Relaxed point defects in Al2O3 (R-3c)

Each is one defect in a periodic cell, named by the atoms that it adds and removes. Nearby atoms may have rearranged, and its site needn't be the most stable one. Unless it was free, the lattice is the bulk crystal's, which may come from another functional.

One interstitial N atom (Al32NO48, net moment 1 μB), relaxed in r2SCAN with the lattice free:
81
Lattice="-4.745 -8.2919 -0.0257 -9.5539 0.0369 0.0351 0.0106 5.4949 -8.6711" pbc="T T T"
Al -7.007 4.062 -8.511
Al -9.533 -0.064 -8.429
Al -4.745 -0.015 -8.434
Al -2.341 4.118 -8.408
O -9.164 4.868 -7.897
O -11.192 -2.686 -7.612
O -8.647 -1.409 -7.58
O -11.172 -0.128 -7.572
O -6.417 -0.133 -7.589
O -8.789 1.391 -7.599
O -3.988 1.468 -7.602
O -6.159 2.689 -7.604
O -1.409 2.723 -7.596
O -4.019 4 -7.581
O -6.527 -2.615 -7.541
O -3.823 -1.274 -7.513
N -8.587 3.738 -7.54
Al -9.546 -2.806 -6.759
Al -2.35 1.336 -6.759
Al -7.143 1.355 -6.746
Al -4.901 -2.545 -6.605
Al -7.244 -1.369 -6.257
Al -4.75 2.735 -6.263
Al -11.926 -1.364 -6.239
Al -9.547 2.757 -6.187
O -10.27 -4.058 -5.448
O -5.483 -4.028 -5.447
O -8.096 -2.782 -5.41
O -12.877 -2.734 -5.391
O -10.28 -1.51 -5.407
O -5.566 -1.453 -5.359
O -7.902 0.107 -5.398
O -3.093 0.098 -5.4
O -10.463 1.379 -5.381
O -5.681 1.366 -5.414
O -7.879 2.612 -5.365
O -3.097 2.627 -5.42
Al -11.919 -4.157 -4.59
Al -7.14 -4.167 -4.603
Al -4.758 0.007 -4.556
Al -9.552 -0.019 -4.541
Al -9.533 -2.786 -4.098
Al -7.155 1.37 -4.069
Al -2.369 1.35 -4.088
Al -4.733 -2.802 -4.048
O -11.172 -5.431 -3.255
O -6.385 -5.45 -3.271
O -8.598 -4.184 -3.279
O -3.818 -4.201 -3.272
O -11.188 -2.896 -3.252
O -6.397 -2.91 -3.27
O -8.808 -1.289 -3.258
O -4.016 -1.296 -3.247
O -6.207 -0.012 -3.247
O -1.442 -0.039 -3.249
O -4.025 1.246 -3.237
O -8.812 1.254 -3.213
Al -7.145 -1.407 -2.455
Al -9.516 -5.557 -2.424
Al -4.734 -5.591 -2.42
Al -2.354 -1.431 -2.415
Al -7.118 -4.188 -1.955
Al -11.913 -4.16 -1.929
Al -9.519 -0.015 -1.872
Al -4.745 -0.015 -1.912
O -7.85 -2.696 -1.164
O -10.245 -6.819 -1.089
O -5.46 -6.844 -1.077
O -8.054 -5.556 -1.107
O -12.831 -5.534 -1.075
O -10.26 -4.299 -1.099
O -5.462 -4.293 -1.1
O -3.078 -2.693 -1.103
O -10.456 -1.426 -1.086
O -5.635 -1.426 -1.099
O -7.805 -0.129 -1.138
O -3.091 -0.138 -1.071
Al -9.5 -2.868 -0.29
Al -11.916 -6.921 -0.237
Al -7.14 -6.919 -0.243
Al -4.704 -2.805 -0.249
